Relaxed structures from a DFT study of these cases:
- an O vacancy with added 2 H near the interface of amorphous Al2O3 on amorphous InGaZnO4
- an O vacancy near the interface of amorphous Al2O3 on amorphous InGaZnO4

They can include metastable forms and reference structures, such as a clean host or a free molecule. Learned potentials proposed many of the starting structures, and made any amorphous part.

A periodic cell (Al52Ga20H2In20O157Zn20, charge +2), relaxed in r2SCAN:
271
Lattice="11 0 0 0 11 0 0 0 25.6374" pbc="T T T"
O 7.592 9.494 0.206
O 0.271 9.901 0.21
Ga 8.292 3.748 0.342
In 2.542 3.943 0.551
Zn 6.991 0.264 0.739
Zn 3.558 0.535 0.709
O 5.674 7.168 0.653
Ga 5.665 5.281 1.125
O 8.965 5.327 1.093
In 3.552 7.508 1.106
O 1.375 7.714 1.129
In 9.415 9.081 1.075
O 5.819 3.212 1.195
In 10.948 6.126 1.194
O 3.814 5.385 1.334
O 9.076 2.648 1.61
Zn 10.979 2.867 1.648
O 3.335 9.787 1.587
O 0.388 0.942 1.73
O 3.054 2.185 1.661
Zn 1.456 9.651 1.843
O 0.93 4.448 2.171
O 5.796 0.276 2.341
O 8.763 10.614 2.434
O 9.635 7.532 2.533
Ga 5.774 2.104 2.597
O 6.381 5.545 2.88
Zn 8.433 5.813 2.968
Ga 10.343 0.29 3.09
O 4.283 7.683 3.103
Ga 2.824 2.015 3.463
Zn 8.845 2.871 3.524
O 0.375 9.716 3.483
In 4.249 9.861 3.501
O 1.038 6.695 3.682
O 7.156 2.073 3.816
O 4.575 2.671 3.91
Zn 4.973 4.688 4.006
Ga 1.322 4.857 3.985
Ga 10.727 7.964 3.976
O 2.876 0.338 4.148
In 7.357 10.915 4.14
O 9.355 4.551 4.249
Zn 2.858 7.101 4.292
In 6.021 7.317 4.309
O 1.59 2.995 4.354
O 10.088 1.46 4.476
O 6.01 9.382 4.464
O 3.187 5.173 4.581
O 7.924 6.887 4.992
Zn 1.573 10.176 5.043
O 2.933 8.823 5.131
Ga 5.695 2.422 5.524
O 6.17 4.224 5.532
O 8.764 10.053 5.455
Zn 0.121 2.949 5.678
O 10.651 8.123 5.772
O 6.564 0.887 5.939
O 0.841 4.914 5.913
In 8.284 4.982 5.963
O 5.035 6.822 6.128
In 2.777 4.076 6.429
In 9.753 0.544 6.47
O 4.123 2.349 6.604
In 8.655 8.237 6.583
O 0.808 10.755 6.732
Zn 0.277 6.54 6.755
In 3.862 8.3 6.941
O 9.708 2.628 7.014
Zn 2.721 0.939 7.114
O 1.484 2.531 7.187
O 4.121 10.406 7.316
Zn 5.652 5.396 7.362
O 9.389 6.309 7.389
O 1.73 7.691 7.617
In 6.332 10.821 7.668
O 7.417 4.43 7.785
O 7.026 8.816 7.787
Ga 0.801 9.303 7.901
O 8.421 0.411 8.124
O 4.006 4.529 8.064
In 8.074 2.549 8.489
O 6.067 1.871 8.633
Ga 4.407 2.715 8.557
O 10.104 9.055 8.63
In 0.238 3.053 8.809
Zn 8.508 5.523 9.018
O 3.316 1.18 9.136
O 4.184 8.33 9.051
Ga 3.858 10.228 9.226
O 5.945 6.119 9.257
O 1.938 9.776 9.353
O 10.923 1.139 9.586
O 9.416 3.81 9.622
Zn 2.252 7.625 9.58
In 6.301 8.153 9.643
O 5.681 10.39 9.826
O 1.729 3.898 9.972
In 9.342 10.905 9.961
Zn 1.626 0.525 10.129
Ga 9.984 7.897 10.134
O 8.316 7.068 10.229
Ga 4.689 5.282 10.289
O 4.57 3.413 10.381
O 0.497 6.939 10.382
Zn 6.101 1.282 10.543
O 8.055 1.486 10.576
O 3.206 6.411 10.752
Ga 2.902 2.992 11.159
O 9.745 9.365 11.305
In 1.274 5.349 11.555
O 2.194 1.403 11.711
In 9.187 2.848 11.657
O 3.41 9.361 11.809
Zn 7.521 6.254 11.931
O 5.442 5.922 11.99
Ga 4.239 7.504 11.96
O 5.918 8.474 11.955
O 10.961 3.718 12.13
O 5.24 1.225 12.239
Zn 5.046 10.326 12.338
O 8.146 4.527 12.401
O 2.856 4.22 12.507
O 10.144 1.145 12.787
Ga 0.968 1.311 13.056
Ga 9.813 8.906 13.088
O 8.331 7.695 13.243
Ga 2.308 9.138 13.291
Zn 4.369 4.884 13.386
O 0.578 8.27 13.397
O 3.273 7.366 13.502
Ga 5.944 2.055 13.676
O 0.687 5.577 13.671
Ga 6.721 8.428 13.735
O 7.798 2.199 13.812
Al 0.029 3.989 13.866
O 1.52 10.765 13.893
O 5.886 3.861 14.027
O 6.284 10.175 14.05
Al 7.783 4.051 14.055
O 1.017 2.616 14.338
Al 0.715 6.984 14.627
O 9.502 9.918 14.575
In 9.324 1.047 14.766
O 9.519 3.885 14.822
O 7.495 5.531 15.098
O 3.121 9.247 15.1
O 5.777 7.586 15.226
O 4.134 5.707 15.332
Al 3.66 7.523 15.308
O 5.338 1.452 15.362
O 10.273 7.249 15.595
Al 1.942 10.452 15.611
Al 6.212 10.936 15.636
O 3.087 3.407 15.845
Al 5.827 5.673 15.801
O 2.002 6.792 15.782
Al 8.729 6.478 15.983
Al 9.85 8.979 16.042
Al 1.426 2.524 16.089
Al 2.506 5.063 16.104
O 7.851 0.297 16.215
O 2.272 0.993 16.297
O 10.562 1.867 16.424
Al 4.622 2.763 16.389
O 0.734 4.266 16.415
O 8.221 8.201 16.358
O 0.487 9.673 16.376
Al 9.895 3.576 16.634
O 5.761 4.1 16.773
O 5.558 9.768 16.776
Al 6.527 8.217 16.874
O 8.119 2.84 17.16
O 9.021 5.171 17.189
O 3.998 7.699 17.289
O 6.669 6.344 17.419
Al 7.346 4.379 17.501
Al 7.923 1.192 17.732
Al 4.224 9.344 17.838
O 2.744 10.177 17.751
O 4.317 1.945 17.911
O 2.616 5.236 17.883
Al 2.679 1.058 18.131
O 1.556 2.51 18.102
Al 1.007 9.585 18.076
Al 2.773 6.908 18.312
O 10.328 3.485 18.508
Al 1.172 4.293 18.474
O 10.146 9.073 18.523
O 6.512 0.596 18.638
O 1.366 7.941 18.598
O 9.321 0.841 18.749
Al 10.909 1.778 18.682
O 6.749 8.549 18.671
O 0.819 0.153 18.882
O 0.161 5.745 18.986
Al 7.189 6.899 19.107
Al 10.651 7.428 19.146
H 7.627 4.542 19.151
Al 9.527 4.994 19.161
O 8.902 6.742 19.308
Al 5.137 1.576 19.452
O 4.585 9.373 19.641
Al 9.492 10.329 19.629
Al 6.399 10.031 19.745
O 3.353 0.927 19.886
O 3.526 6.747 19.922
O 1.869 4.201 20.273
O 6.018 6.266 20.284
O 0.416 1.881 20.493
O 5.982 2.903 20.456
O 8.002 10.159 20.495
Al 0.964 0.171 20.741
Al 4.868 7.745 20.742
O 5.59 0.404 20.858
O 9.656 4.657 20.925
O 2.109 9.756 20.865
Al 3.79 10.529 20.927
Al 5.91 4.628 21.029
Al 2.865 5.482 20.955
O 10.859 7.584 20.977
O 10.441 10.304 21.091
Al 1.308 2.998 21.443
H 10.162 8.145 21.354
O 6.232 8.708 21.436
O 4.229 4.598 21.71
Al 6.565 1.668 21.849
Al 10.968 5.686 21.79
Al 1.767 8.239 21.836
O 1.674 6.373 21.915
O 3.636 8.177 22.036
Al 7.575 9.603 22.126
O 8.222 2.328 22.259
Al 8.779 4.155 22.397
O 7.113 4.847 22.361
O 2.653 2.43 22.515
O 1.001 0.416 22.552
O 0.469 4.029 22.603
O 3.884 10.923 22.749
O 9.065 9.009 22.93
Al 10.601 10.248 22.903
O 6.952 0.077 22.998
Al 4.058 3.365 22.995
O 9.726 5.957 23.04
O 5.571 2.446 23.123
Al 2.469 0.822 23.323
O 0.754 8.825 23.256
O 5.012 6.383 23.591
Al 4.164 7.865 23.674
Al 6.569 5.753 23.803
Al 9.242 7.434 23.817
Al 5.34 10.8 23.781
Al 8.699 1.726 23.887
O 9.972 0.51 24.17
O 9.31 3.543 24.166
O 7.559 7.16 24.25
Al 0.102 3.921 24.316
O 5.357 9.094 24.265
O 4.022 3.461 24.739
O 2.808 8.003 24.748
O 2.156 0.515 24.981
Al 1.033 8.37 25.024
Al 5.694 2.638 25.054
O 6.688 4.586 25.142
O 5.191 0.81 25.232
O 7.494 1.955 25.183
O 0.977 5.144 25.202
O 10.262 7.65 25.233
O 0.558 2.554 25.319
Al 6.554 8.234 25.259
Al 0.447 0.731 25.514

A periodic cell (Al52Ga20H2In20O157Zn20, charge +2), relaxed in r2SCAN:
271
Lattice="11 0 0 0 11 0 0 0 25.6374" pbc="T T T"
O 7.606 9.497 0.198
O 0.266 9.91 0.248
Ga 8.309 3.767 0.364
In 2.561 3.96 0.558
Zn 3.562 0.534 0.728
O 5.712 7.185 0.686
Zn 7.027 0.255 0.792
Ga 5.685 5.294 1.139
O 8.99 5.344 1.106
In 3.577 7.523 1.108
O 1.389 7.722 1.132
In 9.419 9.077 1.069
O 5.843 3.212 1.22
In 10.965 6.138 1.166
O 3.834 5.4 1.351
O 9.093 2.667 1.629
Zn 10.995 2.893 1.65
O 3.335 9.795 1.613
O 0.391 0.969 1.748
O 3.064 2.192 1.666
Zn 1.458 9.64 1.868
O 0.949 4.477 2.162
O 5.802 0.281 2.373
O 8.749 10.629 2.43
O 9.642 7.546 2.535
Ga 5.775 2.109 2.62
O 6.396 5.551 2.898
Zn 8.449 5.83 2.974
Ga 10.33 0.308 3.089
O 4.287 7.693 3.116
Ga 2.82 2.026 3.468
Zn 8.842 2.884 3.538
O 0.363 9.732 3.492
In 4.249 9.872 3.527
O 1.041 6.713 3.702
O 7.155 2.089 3.843
O 4.57 2.686 3.924
Zn 4.968 4.703 4.006
Ga 1.322 4.874 3.984
Ga 10.723 7.977 3.986
O 2.88 0.359 4.176
In 7.353 10.929 4.167
O 1.568 3.007 4.33
O 9.359 4.564 4.261
Zn 2.863 7.114 4.306
In 6.028 7.33 4.315
O 10.074 1.465 4.489
O 6.009 9.393 4.49
O 3.183 5.18 4.593
O 7.928 6.908 5.009
Zn 1.564 10.19 5.044
O 2.928 8.839 5.142
Ga 5.691 2.442 5.539
O 6.159 4.247 5.545
O 8.759 10.069 5.477
Zn 0.11 2.954 5.662
O 10.647 8.137 5.783
O 0.834 4.918 5.916
O 6.55 0.906 5.964
In 8.282 5 5.97
O 5.021 6.834 6.126
In 2.768 4.097 6.442
In 9.745 0.557 6.496
O 4.117 2.38 6.62
In 8.652 8.259 6.611
O 0.798 10.767 6.733
Zn 0.266 6.544 6.752
O 9.702 2.647 7.025
In 3.86 8.311 6.954
Zn 2.721 0.945 7.095
O 1.479 2.535 7.167
Zn 5.646 5.403 7.349
O 4.114 10.413 7.328
O 9.383 6.319 7.397
O 1.725 7.689 7.61
In 6.311 10.847 7.698
O 7.413 4.437 7.79
O 7.008 8.842 7.803
Ga 0.781 9.297 7.878
O 8.4 0.434 8.148
O 3.991 4.551 8.098
In 8.053 2.567 8.512
Ga 4.375 2.718 8.577
O 10.077 9.055 8.595
O 6.042 1.898 8.664
In 0.211 3.062 8.769
Zn 8.495 5.536 9.02
O 3.281 1.184 9.12
O 4.169 8.342 9.072
O 5.921 6.137 9.231
Ga 3.834 10.237 9.241
O 1.91 9.767 9.341
O 10.882 1.155 9.564
O 9.416 3.838 9.637
Zn 2.206 7.618 9.574
In 6.286 8.166 9.651
O 5.648 10.428 9.854
O 1.665 3.908 9.971
In 9.3 10.945 9.999
Zn 1.585 0.526 10.077
Ga 9.95 7.913 10.104
Ga 4.619 5.295 10.205
O 8.283 7.083 10.219
O 4.497 3.425 10.401
O 0.445 6.932 10.361
Zn 6.067 1.321 10.585
O 8.023 1.541 10.591
O 3.156 6.406 10.739
Ga 2.824 2.994 11.166
O 9.723 9.374 11.281
In 1.154 5.329 11.558
O 2.154 1.372 11.673
In 9.214 2.881 11.654
O 3.385 9.372 11.81
O 5.405 5.932 11.935
Zn 7.487 6.268 11.915
Ga 4.212 7.535 11.903
O 5.892 8.493 11.937
O 10.997 3.629 12.239
O 5.182 1.29 12.283
O 8.15 4.557 12.398
Zn 5.004 10.366 12.366
O 2.737 4.193 12.539
O 10.072 1.091 12.744
Ga 0.907 1.241 12.995
Ga 9.771 8.924 13.067
O 8.291 7.717 13.218
Zn 4.234 4.995 13.272
Ga 2.275 9.095 13.284
O 0.526 8.267 13.399
O 3.273 7.334 13.464
O 0.553 5.606 13.618
Ga 5.86 2.153 13.715
Ga 6.675 8.422 13.729
O 7.699 2.234 13.785
O 1.5 10.722 13.869
Al 0.141 3.949 14.021
Al 7.869 4.046 14.044
O 5.843 4.026 14.076
O 6.228 10.166 14.057
O 1.02 2.44 14.337
O 9.47 9.969 14.538
Al 0.625 6.974 14.628
In 9.287 1.118 14.741
O 9.513 3.692 14.803
O 3.083 9.198 15.098
O 7.575 5.45 15.17
O 5.766 7.472 15.174
O 4.045 5.655 15.291
Al 3.629 7.469 15.288
O 5.32 1.481 15.386
Al 5.777 5.377 15.448
O 10.197 7.269 15.61
Al 1.907 10.418 15.589
Al 6.193 10.937 15.642
O 1.951 6.774 15.74
O 3.08 3.378 15.883
O 0.691 4.239 16.008
Al 9.803 9.01 15.981
Al 1.453 2.471 16.076
Al 2.414 5.028 16.068
Al 8.651 6.537 16.124
O 7.829 0.373 16.197
O 2.278 0.932 16.323
O 8.167 8.291 16.342
O 0.439 9.67 16.377
O 10.591 1.865 16.534
Al 4.596 2.746 16.461
Al 9.931 3.599 16.622
O 5.536 9.724 16.75
O 5.745 4.103 16.775
Al 6.469 8.133 16.855
O 8.148 2.905 17.193
O 9.144 5.199 17.224
O 3.995 7.638 17.288
O 6.876 6.345 17.442
Al 7.358 4.472 17.455
Al 7.912 1.241 17.735
Al 4.215 9.297 17.834
O 2.726 10.106 17.783
O 2.399 5.222 17.863
O 4.299 1.91 17.958
O 1.598 2.541 18.067
Al 0.972 9.554 18.077
Al 2.65 1.006 18.156
Al 2.751 6.865 18.314
O 10.461 3.574 18.482
O 6.51 0.6 18.637
Al 10.915 1.778 18.568
O 1.315 7.867 18.55
O 10.171 9.096 18.621
O 6.715 8.529 18.669
O 0.843 0.173 18.835
O 9.312 0.881 18.753
Al 1.242 4.21 18.777
H 7.653 4.559 19.126
Al 7.241 6.914 19.139
Al 9.513 4.97 19.204
O 8.962 6.749 19.346
Al 10.67 7.449 19.265
Al 5.131 1.562 19.488
O 0.216 5.702 19.518
O 4.575 9.352 19.644
Al 6.392 10.021 19.734
Al 9.484 10.38 19.653
O 3.315 0.904 19.926
O 3.54 6.689 19.905
O 6.048 6.252 20.287
O 0.467 1.926 20.416
O 2.059 4.096 20.383
O 5.98 2.889 20.49
O 7.991 10.152 20.491
Al 0.993 0.212 20.702
Al 4.877 7.728 20.724
O 5.581 0.384 20.863
O 9.526 4.528 20.921
O 2.086 9.749 20.867
Al 3.776 10.493 20.943
Al 5.94 4.621 21.049
Al 2.91 5.494 21.048
O 10.912 7.752 21.042
O 10.435 10.421 21.107
H 10.223 8.321 21.424
O 6.237 8.685 21.437
Al 1.356 2.909 21.516
Al 10.953 5.62 21.617
O 4.289 4.63 21.789
Al 1.719 8.234 21.842
Al 6.572 1.64 21.878
O 1.651 6.363 21.918
O 3.627 8.141 22.018
Al 7.579 9.588 22.125
O 8.217 2.302 22.307
Al 8.757 4.131 22.433
O 7.1 4.832 22.409
O 1.03 0.517 22.518
O 2.71 2.433 22.597
O 0.45 3.991 22.561
O 3.89 10.886 22.767
O 9.75 5.961 22.937
O 9.094 9.019 22.906
Al 10.63 10.317 22.901
O 6.948 0.053 23
Al 4.109 3.375 23.045
O 5.588 2.411 23.164
Al 2.498 0.81 23.349
O 0.789 8.916 23.282
O 5.023 6.405 23.663
Al 4.165 7.881 23.669
Al 6.578 5.761 23.833
Al 9.281 7.422 23.765
Al 5.351 10.795 23.803
Al 8.717 1.733 23.926
O 10.002 0.528 24.188
O 9.32 3.557 24.191
O 7.595 7.163 24.24
Al 0.125 3.928 24.29
O 5.369 9.09 24.272
O 4.072 3.478 24.783
O 2.818 8.028 24.756
O 2.155 0.49 24.996
Al 1.045 8.402 25.03
Al 5.714 2.613 25.093
O 7.512 1.942 25.218
O 6.718 4.604 25.179
O 1.004 5.144 25.182
O 10.289 7.647 25.2
O 5.197 0.797 25.261
O 0.576 2.564 25.317
Al 6.575 8.227 25.252
Al 0.458 0.743 25.54

A periodic cell (Al52Ga20H2In20O157Zn20, charge +4), relaxed in r2SCAN:
271
Lattice="11 0 0 0 11 0 0 0 25.6374" pbc="T T T"
O 7.572 9.447 0.228
O 0.264 9.871 0.274
Ga 8.262 3.74 0.381
In 2.555 3.901 0.568
O 5.619 7.106 0.554
Zn 3.585 0.497 0.724
Zn 7.056 0.237 0.804
Ga 5.67 5.25 1.112
O 8.939 5.329 1.085
In 3.53 7.463 1.146
In 9.403 9.055 1.096
O 5.897 3.195 1.189
In 10.935 6.104 1.201
O 1.367 7.686 1.163
O 3.823 5.332 1.364
O 9.084 2.642 1.616
O 3.33 9.76 1.608
O 3.106 2.157 1.672
Zn 10.987 2.859 1.681
O 0.393 0.942 1.76
Zn 1.456 9.624 1.89
O 0.929 4.452 2.179
O 5.784 0.278 2.353
O 8.727 10.633 2.411
Ga 5.746 2.103 2.603
O 9.633 7.517 2.552
O 6.379 5.562 2.859
Zn 8.418 5.822 2.964
Ga 10.314 0.288 3.092
O 4.277 7.668 3.121
Ga 2.819 2.015 3.474
Zn 8.827 2.879 3.529
O 0.347 9.719 3.502
In 4.232 9.86 3.523
O 1.04 6.704 3.728
O 7.131 2.095 3.826
O 4.563 2.696 3.916
Zn 4.95 4.714 3.972
Ga 1.316 4.866 3.998
Ga 10.717 7.962 4
O 2.876 0.351 4.182
O 9.354 4.565 4.237
In 7.327 10.934 4.156
O 1.566 2.999 4.329
Zn 2.859 7.111 4.349
In 6.016 7.331 4.32
O 10.059 1.467 4.474
O 5.991 9.396 4.489
O 3.177 5.177 4.607
O 7.917 6.911 4.998
Zn 1.553 10.194 5.052
O 2.925 8.848 5.154
O 8.748 10.064 5.442
Ga 5.711 2.469 5.513
O 6.158 4.28 5.511
Zn 0.132 2.932 5.661
O 10.644 8.148 5.797
O 0.832 4.913 5.939
In 8.296 5.008 5.95
O 6.562 0.929 5.959
O 5.002 6.861 6.128
In 9.729 0.553 6.46
In 2.776 4.117 6.461
O 4.145 2.416 6.628
In 8.635 8.263 6.584
O 0.777 10.78 6.735
Zn 0.265 6.55 6.756
O 9.731 2.64 7.022
In 3.861 8.346 6.969
Zn 2.744 0.966 7.11
O 1.507 2.531 7.169
Zn 5.665 5.421 7.301
O 9.37 6.339 7.39
O 4.109 10.451 7.362
O 1.722 7.709 7.624
In 6.311 10.871 7.69
O 7.412 4.432 7.756
O 7.009 8.873 7.788
Ga 0.775 9.314 7.875
O 8.412 0.444 8.132
O 4.019 4.59 8.116
In 8.074 2.575 8.48
Ga 4.417 2.736 8.557
O 10.085 9.087 8.637
O 6.07 1.9 8.652
In 0.217 3.077 8.749
Zn 8.462 5.561 8.993
O 4.178 8.371 9.091
O 3.297 1.234 9.175
O 5.966 6.168 9.194
O 1.911 9.803 9.341
Ga 3.839 10.269 9.281
O 9.406 3.865 9.606
Zn 2.207 7.67 9.578
In 6.306 8.195 9.632
O 10.868 1.231 9.677
O 1.691 3.92 9.932
O 5.658 10.454 9.886
In 9.316 10.934 9.965
Zn 1.567 0.537 10.106
Ga 4.617 5.32 10.098
Ga 9.966 7.927 10.129
O 8.297 7.101 10.223
O 4.559 3.449 10.377
O 0.478 6.982 10.418
Zn 6.095 1.367 10.569
O 8.049 1.539 10.6
O 3.175 6.426 10.719
Ga 2.869 2.965 11.068
O 9.726 9.392 11.31
In 1.27 5.369 11.53
In 9.238 2.914 11.587
O 2.168 1.394 11.696
O 3.425 9.437 11.778
O 5.421 5.969 11.888
Zn 7.483 6.262 11.869
Ga 4.235 7.568 11.874
O 5.925 8.514 11.934
O 10.951 3.813 12.17
O 5.271 1.334 12.296
Zn 5.084 10.404 12.301
O 8.211 4.6 12.441
O 2.771 4.139 12.468
O 10.134 1.225 12.804
Ga 0.972 1.324 13.054
Zn 4.28 4.936 13.128
Ga 9.805 8.895 13.073
O 8.334 7.678 13.259
Ga 2.31 9.17 13.253
O 3.262 7.43 13.43
O 0.573 8.277 13.417
Ga 5.956 2.198 13.713
Ga 6.727 8.448 13.69
O 0.859 5.562 13.782
O 7.791 2.314 13.921
Al 0.096 4.021 13.897
O 1.512 10.771 13.894
O 5.913 4.095 14.017
O 6.309 10.193 14.036
Al 7.954 4.102 14.082
O 0.983 2.592 14.382
O 9.52 9.949 14.55
Al 0.745 7.013 14.662
In 9.354 1.081 14.759
O 9.604 3.974 14.904
O 4.008 5.69 15.141
O 5.825 7.432 15.134
O 3.139 9.253 15.102
Al 3.659 7.517 15.229
Al 5.716 5.42 15.308
O 5.361 1.532 15.368
O 7.571 5.393 15.387
O 10.284 7.256 15.616
Al 1.951 10.454 15.6
Al 6.246 10.982 15.61
O 3.063 3.409 15.845
O 2.023 6.866 15.853
Al 9.876 8.998 15.984
Al 1.436 2.528 16.118
Al 2.485 5.085 16.051
O 7.869 0.433 16.193
Al 8.768 6.559 16.161
O 2.255 0.989 16.316
Al 4.581 2.782 16.421
O 8.232 8.264 16.379
O 0.501 9.67 16.413
O 10.532 1.908 16.505
O 0.764 4.292 16.477
Al 9.953 3.64 16.711
O 5.656 4.206 16.706
O 5.593 9.752 16.688
Al 6.485 8.101 16.832
Al 7.312 4.614 17.169
O 8.074 3.022 17.317
O 4.182 7.663 17.267
O 9.083 5.264 17.404
O 6.862 6.391 17.612
Al 7.965 1.299 17.724
O 2.813 10.2 17.746
Al 4.273 9.343 17.769
O 4.321 1.97 17.934
O 2.725 5.222 17.861
O 1.593 2.523 18.121
Al 1.099 9.6 18.095
Al 2.683 1.06 18.153
Al 2.978 6.868 18.297
Al 1.271 4.306 18.469
O 6.523 0.646 18.552
O 10.396 3.498 18.554
O 6.702 8.612 18.589
Al 10.93 1.766 18.685
O 1.672 7.993 18.655
O 10.317 8.976 18.671
O 9.324 0.791 18.755
O 0.868 0.171 18.887
O 0.233 5.826 18.87
H 5.553 5.334 19.145
Al 9.712 5.013 19.187
Al 7.077 7.07 19.34
Al 0.091 7.495 19.322
Al 5.142 1.542 19.452
Al 6.418 10.135 19.532
O 4.575 9.366 19.641
Al 9.494 10.256 19.646
O 8.778 6.672 19.7
O 6.209 5.477 19.846
O 3.38 0.957 19.898
O 3.777 6.634 19.95
O 1.886 4.272 20.302
O 7.941 9.994 20.422
O 0.431 1.899 20.495
O 6.126 2.694 20.465
H 8.949 6.706 20.656
Al 0.909 0.182 20.784
O 5.604 0.267 20.79
Al 4.709 7.918 20.778
O 9.741 4.656 20.919
O 2.066 9.775 20.88
Al 3.74 10.56 20.944
Al 2.991 5.439 21.058
O 0.119 7.448 21.055
O 6.46 7.999 21.143
O 10.374 10.357 21.123
Al 5.993 4.284 21.179
Al 1.313 3.017 21.449
O 4.3 4.414 21.703
Al 6.643 1.481 21.872
Al 0.134 5.752 21.892
Al 1.665 8.23 21.878
Al 7.55 9.363 22.032
O 1.915 6.33 22.12
O 3.63 8.323 22.075
O 8.267 2.243 22.303
O 7.2 4.828 22.35
Al 8.897 4.163 22.429
O 2.619 2.398 22.534
O 0.955 0.405 22.583
O 0.488 4.036 22.629
O 3.878 10.962 22.747
O 9.022 8.965 22.932
Al 10.545 10.211 22.924
O 6.863 10.843 22.872
Al 4.066 3.235 23.028
O 9.747 5.939 23.023
O 5.622 2.375 23.082
O 0.732 8.837 23.32
Al 2.426 0.788 23.352
O 4.995 6.325 23.427
Al 4.123 7.779 23.693
Al 6.556 5.731 23.775
Al 9.255 7.413 23.814
Al 5.314 10.73 23.793
Al 8.794 1.752 23.944
O 9.981 0.468 24.232
O 9.361 3.536 24.182
O 7.549 7.133 24.211
O 5.356 9.007 24.198
Al 0.15 3.89 24.352
O 4.059 3.376 24.755
O 2.794 7.95 24.777
O 2.161 0.456 25.01
Al 5.74 2.58 25.058
O 6.68 4.555 25.099
Al 1.025 8.356 25.07
O 5.223 0.755 25.227
O 7.523 1.911 25.176
O 1.005 5.127 25.218
O 10.254 7.623 25.245
Al 6.554 8.201 25.243
O 0.6 2.52 25.339
Al 0.458 0.691 25.558
